Relaxed structures from a DFT study of the Ga vacancy at the As core of the 90° Shockley partial in GaAs (F-43m)

They can include metastable forms and reference structures, such as a clean host or a free molecule. Learned potentials proposed many of the starting structures, and made any amorphous part.

The defect in the dipole's cell (As288Ga287, charge -2, net moment 1 μB), relaxed in r2SCAN:
575
Lattice="19.6274 -19.6999 0.0151 21.968 19.6999 -0.0305 0 0 16.0337" pbc="T T T"
As 20.427 -16.825 0.01
Ga 22.716 -15.995 0.01
As 15.682 -13.526 0.008
As 22.621 -13.539 0.006
Ga 17.996 -12.709 0.008
As 10.983 -10.241 0.014
As 17.968 -10.246 0.006
Ga 20.286 -9.432 0.004
As 20.321 -6.974 0.004
As 27.202 -6.991 -0.001
Ga 22.639 -6.151 0.002
Ga 29.506 -6.182 0.02
Ga 8.596 -6.117 0.014
As 36.196 -3.772 0.012
As 8.502 -3.656 0.015
As 22.756 -3.695 -0.003
As 29.558 -3.748 0.024
Ga 3.804 -2.868 0.014
Ga 18.19 -2.865 0
Ga 25.079 -2.862 -0.002
As 18.534 -0.421 -0.001
Ga 27.964 0.336 0.017
Ga 1.097 0.415 0.022
As 35.441 2.849 0.012
As 21.158 2.869 -0.005
As 14.365 3.002 -0.008
Ga 23.501 3.694 -0.003
Ga 37.74 3.709 -0.018
Ga 16.651 3.756 -0.001
As 30.618 6.098 0.02
As 16.716 6.191 0.007
As 23.599 6.154 -0.003
Ga 19.014 6.994 -0.002
Ga 25.938 6.957 0.004
Ga 32.943 6.965 -0.001
As 12.133 9.418 -0.009
As 19.026 9.44 0.005
As 25.957 9.426 -0.003
Ga 14.425 10.231 0.032
Ga 21.325 10.264 -0.005
Ga 28.282 10.252 0.008
As 21.278 12.72 -0.006
As 28.248 12.723 -0.008
Ga 16.67 13.491 0.001
Ga 23.581 13.54 -0.012
As 23.468 15.997 -0.019
Ga 18.821 16.807 -0.011
As 3.446 -0.416 0.075
Ga 7.902 0.408 0.061
Ga 30.689 3.596 0.137
As 14.386 12.669 0.083
Ga 31.824 -2.82 0.231
Ga 13.893 0.62 0.26
As 32.155 -0.415 0.936
Ga 11.641 0.613 1.308
As 34.618 -0.563 1.758
Ga 12.175 -6.05 1.942
As 12.238 -3.564 1.853
Ga 24.348 0.407 1.933
As 10.971 2.934 1.898
Ga 8.705 7.018 1.947
As 16.972 -16.815 2.01
Ga 19.272 -15.989 2.015
As 19.165 -13.534 2.011
As 26.046 -13.503 1.988
Ga 14.482 -12.718 2.012
Ga 21.468 -12.717 2.009
As 21.434 -10.263 2.006
As 28.308 -10.253 1.99
As 14.477 -10.238 2.006
Ga 30.617 -9.487 2.005
Ga 9.819 -9.392 2.026
Ga 16.805 -9.42 2.012
Ga 23.735 -9.436 2.006
As 30.6 -7.066 2.014
As 16.842 -6.953 2.017
As 23.761 -6.99 2.004
As 9.827 -6.895 2.014
Ga 26.066 -6.18 2
Ga 19.178 -6.146 2.011
As 5.021 -3.671 2.026
As 19.305 -3.687 2.016
As 26.148 -3.741 1.993
Ga 35.038 -2.969 2.015
Ga 21.646 -2.857 2.001
Ga 28.424 -2.872 1.993
Ga 14.68 -2.808 1.978
As 29.08 -0.543 1.952
As 21.978 -0.412 1.984
Ga 17.502 0.419 2.028
Ga 39.249 0.427 1.978
As 4.236 2.874 1.999
As 17.726 2.874 2.003
As 24.669 2.858 1.983
Ga 27.07 3.63 1.99
Ga 34.093 3.628 1.99
Ga 20.036 3.698 2.002
Ga 6.49 3.759 1.961
Ga 13.217 3.823 1.97
As 27.113 6.115 1.997
As 34.135 6.124 1.987
As 13.273 6.242 2.003
As 20.138 6.154 2.002
Ga 29.466 6.92 2.037
Ga 15.578 6.995 2.011
Ga 22.452 6.98 2
As 15.579 9.43 2.027
As 22.478 9.441 2
As 29.47 9.421 2.01
Ga 17.87 10.251 2.009
Ga 24.796 10.262 1.999
As 17.822 12.696 2.01
As 24.761 12.727 1.995
Ga 20.107 13.53 1.998
Ga 27.079 13.564 1.999
As 19.991 15.983 1.988
Ga 22.271 16.816 1.982
As 21.948 19.273 1.985
Ga 32.866 -6.218 2.117
Ga 7.34 -2.795 2.062
As 15.206 -0.396 2.06
Ga 4.639 0.425 2.064
As 31.848 2.605 2.051
As 32.783 -3.792 2.247
As 7.026 -0.34 2.202
As 11.758 -0.359 3.641
Ga 27.769 0.318 3.812
Ga 35.641 0.414 3.844
Ga 11.181 -2.752 3.912
As 25.405 -0.434 3.95
As 38.052 -0.419 3.925
Ga 9.86 3.807 3.928
As 9.848 6.237 3.944
As 20.434 -16.824 4.017
Ga 22.723 -15.994 4.02
As 15.676 -13.54 4.011
As 22.616 -13.544 4.013
Ga 17.992 -12.719 4.014
Ga 24.907 -12.718 4.008
As 10.983 -10.26 4.024
As 17.97 -10.257 4.011
As 24.865 -10.275 4.008
Ga 27.161 -9.469 3.999
Ga 13.302 -9.386 4.003
Ga 20.287 -9.44 4.011
As 20.325 -6.982 4.009
As 27.16 -7.042 4.006
As 13.322 -6.893 3.982
Ga 29.467 -6.295 4.016
Ga 22.64 -6.153 4.006
Ga 15.678 -6.106 4.019
Ga 8.671 -6.005 4.025
As 29.441 -3.897 3.982
As 22.759 -3.7 4.002
As 36.207 -3.749 4.019
As 15.776 -3.638 4.029
As 8.694 -3.493 4.029
Ga 3.777 -2.88 4.018
Ga 25.079 -2.874 3.989
Ga 18.161 -2.846 4.017
As 3.438 -0.423 4.017
Ga 1.114 0.419 3.996
Ga 14.059 0.406 4.049
Ga 20.882 0.418 4.018
As 28.219 2.77 3.996
As 14.293 2.877 3.958
As 21.171 2.87 4.001
As 35.402 2.872 3.966
As 7.574 2.998 3.989
Ga 30.682 3.479 4.014
Ga 16.592 3.691 4.002
Ga 23.517 3.688 3.986
Ga 37.728 3.693 3.976
As 30.627 6.028 4.04
As 16.687 6.146 4.012
As 23.612 6.155 3.996
Ga 32.94 6.938 3.994
Ga 12.14 7.026 4.004
Ga 18.991 6.965 4.005
Ga 25.952 6.967 3.992
As 19.013 9.417 4.007
As 25.979 9.445 3.997
As 12.129 9.451 4.01
Ga 14.434 10.223 4.034
Ga 21.313 10.25 4.004
Ga 28.31 10.29 4.004
As 21.268 12.707 4
As 28.306 12.78 3.997
Ga 16.671 13.506 4.016
Ga 23.57 13.529 3.996
As 23.449 15.985 3.988
Ga 18.823 16.831 3.981
As 18.523 -0.403 4.072
As 14.404 12.651 4.068
Ga 31.61 -2.895 4.273
Ga 8.064 0.609 4.282
As 31.047 -0.503 4.7
Ga 10.31 0.604 5.33
As 28.83 -0.649 5.796
As 34.754 -0.471 5.926
Ga 39.233 0.417 5.928
As 10.947 2.925 5.908
As 16.952 -16.824 6.014
Ga 19.26 -16 6.02
As 19.158 -13.542 6.021
As 26.044 -13.502 6.025
Ga 14.497 -12.709 6.013
Ga 21.463 -12.724 6.02
As 21.428 -10.269 6.018
As 28.31 -10.257 6.003
As 14.482 -10.236 6.004
Ga 30.611 -9.47 6.031
Ga 9.818 -9.398 6.024
Ga 16.81 -9.425 6.013
Ga 23.729 -9.444 6.01
As 16.851 -6.962 6.009
As 23.75 -6.998 6.013
As 30.602 -7.047 6.037
As 9.826 -6.902 6.026
Ga 19.185 -6.15 6.012
Ga 26.055 -6.203 6.009
Ga 12.171 -6.053 6.006
As 26.116 -3.766 6.011
As 4.995 -3.701 6.014
As 19.314 -3.695 6.008
As 12.225 -3.561 6.003
Ga 28.419 -3.04 5.985
Ga 21.655 -2.864 6.006
Ga 35.054 -2.926 6.014
Ga 7.302 -2.815 6.013
As 22.005 -0.42 6.008
Ga 24.345 0.419 5.968
As 4.231 2.879 6.012
As 17.706 2.87 6.011
As 24.655 2.867 5.994
Ga 13.238 3.721 5.971
Ga 20.031 3.687 6.001
Ga 27.036 3.654 5.96
Ga 34.225 3.662 6.02
Ga 6.496 3.759 6.018
As 20.133 6.147 6.007
As 27.103 6.129 5.998
As 34.152 6.139 6
As 13.261 6.169 5.991
Ga 29.454 6.931 6.008
Ga 8.709 7.008 5.965
Ga 15.559 6.972 6.016
Ga 22.451 6.969 5.999
As 15.571 9.414 6.034
As 22.475 9.43 6.004
As 29.466 9.427 6.009
Ga 17.868 10.232 6.01
Ga 24.793 10.247 6
As 17.829 12.676 6.007
As 24.751 12.71 5.998
Ga 20.108 13.533 6.002
Ga 27.066 13.541 5.994
As 19.991 15.99 5.987
Ga 22.274 16.824 5.99
As 21.967 19.285 5.968
Ga 32.893 -6.258 6.091
Ga 14.638 -2.78 6.055
As 6.751 -0.402 6.093
Ga 4.466 0.418 6.051
Ga 17.332 0.425 6.069
As 31.922 2.775 6.131
As 32.838 -3.835 6.153
As 14.935 -0.33 6.196
Ga 32.466 0.338 6.448
As 10.192 -0.387 7.643
Ga 10.814 -2.777 7.912
As 25.501 -0.426 7.943
Ga 27.906 0.384 7.884
Ga 35.906 0.38 7.881
Ga 9.874 3.775 7.926
As 20.428 -16.826 8.026
Ga 22.716 -15.996 8.027
As 15.675 -13.535 8.024
As 22.622 -13.539 8.024
Ga 17.992 -12.713 8.026
Ga 24.904 -12.677 8.017
As 10.98 -10.258 8.033
As 17.965 -10.25 8.023
As 24.878 -10.236 8.016
Ga 13.309 -9.419 8.011
Ga 20.284 -9.434 8.022
Ga 27.183 -9.432 8.007
As 20.321 -6.975 8.022
As 27.202 -6.99 8.016
As 13.351 -6.942 7.989
Ga 22.64 -6.151 8.019
Ga 29.51 -6.196 8.039
Ga 8.594 -6.119 8.03
Ga 15.699 -6.139 8.016
As 36.211 -3.789 8.003
As 8.5 -3.658 8.032
As 15.828 -3.681 8.011
As 22.76 -3.693 8.018
As 29.562 -3.749 8.032
Ga 3.801 -2.869 8.03
Ga 18.19 -2.866 8.016
Ga 25.085 -2.865 8.008
As 18.54 -0.422 8.014
As 38.214 -0.437 7.97
Ga 1.098 0.414 8.037
Ga 20.871 0.419 7.993
As 28.202 2.833 7.975
As 35.441 2.821 8.015
As 7.63 2.883 7.999
As 21.161 2.869 8.007
As 14.367 3.003 8.008
Ga 23.505 3.693 7.997
Ga 37.745 3.702 8.004
Ga 16.652 3.758 8.014
As 30.608 6.089 8.033
As 9.843 6.207 7.963
As 16.716 6.194 8.021
As 23.599 6.152 8.007
Ga 32.941 6.943 8.005
Ga 12.142 6.986 7.993
Ga 19.014 6.995 8.013
Ga 25.938 6.953 8.004
As 12.134 9.414 8.004
As 19.024 9.441 8.018
As 25.956 9.422 8.008
Ga 14.43 10.218 8.043
Ga 28.283 10.244 8.014
Ga 21.324 10.263 8.009
As 21.276 12.719 8.007
As 28.248 12.717 8.005
Ga 16.679 13.474 8.009
Ga 23.58 13.538 8.003
As 23.466 15.995 7.995
Ga 18.832 16.799 7.998
As 3.445 -0.417 8.091
Ga 7.901 0.406 8.075
Ga 30.612 3.593 8.065
As 14.396 12.652 8.084
Ga 31.877 -3.013 8.233
Ga 13.893 0.621 8.278
As 32.438 -0.633 8.763
Ga 11.643 0.614 9.318
As 34.729 -0.619 9.784
As 12.236 -3.566 9.868
Ga 24.333 0.417 9.947
As 10.973 2.934 9.913
As 16.978 -16.819 10.028
Ga 19.278 -15.988 10.032
As 19.166 -13.534 10.028
As 26.046 -13.505 10.005
Ga 14.464 -12.753 10.03
Ga 21.47 -12.714 10.025
As 14.463 -10.264 10.023
As 21.437 -10.259 10.023
As 28.307 -10.258 10.007
Ga 30.618 -9.504 10.02
Ga 9.818 -9.396 10.041
Ga 16.795 -9.435 10.029
Ga 23.74 -9.431 10.023
As 30.606 -7.083 10.03
As 16.836 -6.965 10.034
As 23.768 -6.981 10.022
As 9.826 -6.899 10.03
Ga 19.173 -6.152 10.028
Ga 26.076 -6.171 10.018
Ga 12.174 -6.052 9.958
As 5.019 -3.674 10.041
As 19.301 -3.691 10.033
As 26.167 -3.719 10.015
Ga 35.099 -3.038 10.036
Ga 21.642 -2.859 10.018
Ga 28.478 -2.936 10.033
Ga 14.68 -2.808 9.994
As 28.787 -0.481 9.97
As 21.971 -0.411 10.002
Ga 17.505 0.419 10.043
Ga 39.257 0.425 9.995
As 4.237 2.872 10.015
As 17.728 2.875 10.018
As 24.653 2.865 10.001
Ga 27.039 3.649 10.008
Ga 34.147 3.554 10.021
Ga 20.04 3.698 10.017
Ga 6.49 3.756 9.977
Ga 13.218 3.823 9.985
As 27.101 6.125 10.012
As 34.1 6.065 10.008
As 13.275 6.241 10.019
As 20.139 6.155 10.017
Ga 29.45 6.929 10.045
Ga 8.705 7.013 9.964
Ga 15.58 6.993 10.028
Ga 22.454 6.978 10.015
As 15.58 9.428 10.045
As 22.477 9.439 10.016
As 29.466 9.423 10.023
Ga 17.872 10.247 10.026
Ga 24.796 10.257 10.014
As 17.825 12.692 10.027
As 24.76 12.723 10.01
Ga 20.11 13.525 10.015
Ga 27.078 13.561 10.012
As 19.994 15.978 10.005
Ga 22.273 16.813 9.999
As 21.952 19.271 10.003
Ga 32.891 -6.294 10.139
Ga 7.338 -2.796 10.077
As 15.208 -0.396 10.074
Ga 4.638 0.424 10.08
As 31.706 2.761 10.142
As 7.024 -0.341 10.217
As 32.846 -3.872 10.266
Ga 31.038 0.375 10.489
As 11.756 -0.357 11.653
Ga 11.181 -2.75 11.927
As 38.066 -0.43 11.944
Ga 27.662 0.385 11.94
Ga 35.668 0.402 11.929
Ga 9.86 3.804 11.943
As 20.438 -16.825 12.034
Ga 22.726 -15.994 12.036
As 15.672 -13.546 12.031
As 22.617 -13.544 12.029
Ga 17.991 -12.721 12.03
Ga 24.908 -12.719 12.024
As 10.981 -10.265 12.039
As 17.968 -10.26 12.028
As 24.865 -10.275 12.024
Ga 27.161 -9.473 12.016
Ga 13.3 -9.391 12.02
Ga 20.286 -9.44 12.027
As 20.325 -6.983 12.026
As 27.158 -7.044 12.024
As 13.32 -6.897 11.997
Ga 29.47 -6.327 12.032
Ga 22.64 -6.152 12.024
Ga 15.676 -6.109 12.035
Ga 8.67 -6.005 12.039
As 29.458 -3.918 12.025
As 22.758 -3.698 12.019
As 15.773 -3.64 12.044
As 8.694 -3.494 12.044
Ga 3.777 -2.882 12.035
Ga 25.079 -2.877 12.018
Ga 18.157 -2.847 12.033
As 3.439 -0.425 12.035
As 25.349 -0.425 11.991
Ga 1.115 0.418 12.015
Ga 20.876 0.42 12.039
As 28.166 2.815 12.042
As 14.294 2.878 11.974
As 21.17 2.871 12.02
As 35.412 2.851 12.013
As 7.575 2.997 12.005
Ga 16.593 3.692 12.018
Ga 23.513 3.692 12.016
Ga 37.742 3.691 11.994
As 16.688 6.146 12.03
As 9.849 6.233 11.961
As 23.609 6.157 12.017
Ga 32.942 6.934 12.023
Ga 12.141 7.021 12.021
Ga 18.992 6.965 12.023
Ga 25.948 6.967 12.022
As 12.131 9.444 12.028
As 19.013 9.418 12.026
As 25.977 9.445 12.016
Ga 21.314 10.248 12.022
Ga 28.306 10.293 12.021
As 21.268 12.705 12.02
As 28.305 12.782 12.012
Ga 16.681 13.489 12.042
Ga 23.571 13.527 12.013
As 23.448 15.983 12.006
Ga 18.836 16.819 12.006
As 36.223 -3.766 12.065
As 18.52 -0.404 12.089
Ga 14.058 0.407 12.062
As 30.601 6.088 12.079
Ga 14.439 10.208 12.061
As 14.413 12.634 12.11
Ga 30.597 3.592 12.158
Ga 31.667 -3.033 12.276
Ga 8.062 0.608 12.297
As 31.151 -0.633 12.805
Ga 10.31 0.604 13.346
As 28.853 -0.626 13.807
As 10.947 2.925 13.925
As 16.958 -16.824 14.033
Ga 19.264 -15.999 14.035
As 19.16 -13.541 14.037
As 26.044 -13.503 14.042
Ga 14.497 -12.709 14.035
Ga 21.465 -12.723 14.035
As 21.43 -10.267 14.034
As 28.31 -10.258 14.02
As 14.481 -10.235 14.02
Ga 30.613 -9.475 14.048
Ga 9.818 -9.393 14.042
Ga 16.81 -9.425 14.03
Ga 23.731 -9.441 14.027
As 16.85 -6.962 14.024
As 23.754 -6.994 14.029
As 9.826 -6.898 14.04
Ga 19.184 -6.151 14.028
Ga 26.06 -6.197 14.031
Ga 12.171 -6.051 14.02
As 26.125 -3.757 14.029
As 4.996 -3.7 14.031
As 19.31 -3.695 14.023
As 12.225 -3.56 14.018
Ga 28.433 -3.031 14.022
Ga 21.65 -2.865 14.025
Ga 35.049 -2.929 14.05
Ga 7.304 -2.816 14.029
As 34.741 -0.476 13.975
As 21.989 -0.42 14.032
Ga 24.322 0.425 14.027
Ga 39.231 0.416 13.959
As 4.232 2.88 14.029
As 17.705 2.869 14.028
As 24.646 2.872 14.028
Ga 13.239 3.721 13.988
Ga 20.03 3.687 14.022
Ga 6.497 3.759 14.035
As 20.133 6.148 14.026
As 27.097 6.135 14.033
As 34.15 6.141 14.026
As 13.262 6.168 14.01
Ga 8.71 7.007 13.981
Ga 15.56 6.97 14.037
Ga 22.451 6.97 14.022
As 22.475 9.431 14.024
As 29.461 9.446 14.033
Ga 17.869 10.231 14.033
Ga 24.793 10.248 14.021
As 17.829 12.676 14.039
As 24.752 12.711 14.016
Ga 20.109 13.532 14.023
Ga 27.067 13.542 14.012
As 19.993 15.989 14.017
Ga 22.275 16.823 14.011
As 21.965 19.283 13.987
As 30.602 -7.052 14.06
Ga 32.888 -6.25 14.123
Ga 14.637 -2.78 14.07
As 6.754 -0.403 14.112
Ga 4.467 0.419 14.068
Ga 17.33 0.425 14.086
Ga 27.026 3.658 14.052
Ga 34.216 3.664 14.055
Ga 29.439 6.96 14.065
As 15.573 9.411 14.063
As 32.831 -3.822 14.236
As 14.932 -0.33 14.21
As 31.906 2.785 14.156
Ga 32.489 0.363 14.613
As 10.194 -0.386 15.663
Ga 10.818 -2.778 15.929
Ga 35.879 0.398 15.941
Ga 9.875 3.776 15.944
Ga 24.903 -12.677 16.033
As 24.877 -10.237 16.033
Ga 13.313 -9.409 16.028
Ga 27.182 -9.431 16.023
As 13.353 -6.934 16.004
Ga 15.701 -6.135 16.032
As 15.828 -3.678 16.027
As 25.521 -0.431 15.96
As 38.193 -0.431 15.992
Ga 20.863 0.42 16.019
As 28.251 2.808 16.012
As 7.629 2.885 16.016
As 9.843 6.209 15.981
Ga 12.142 6.989 16.012
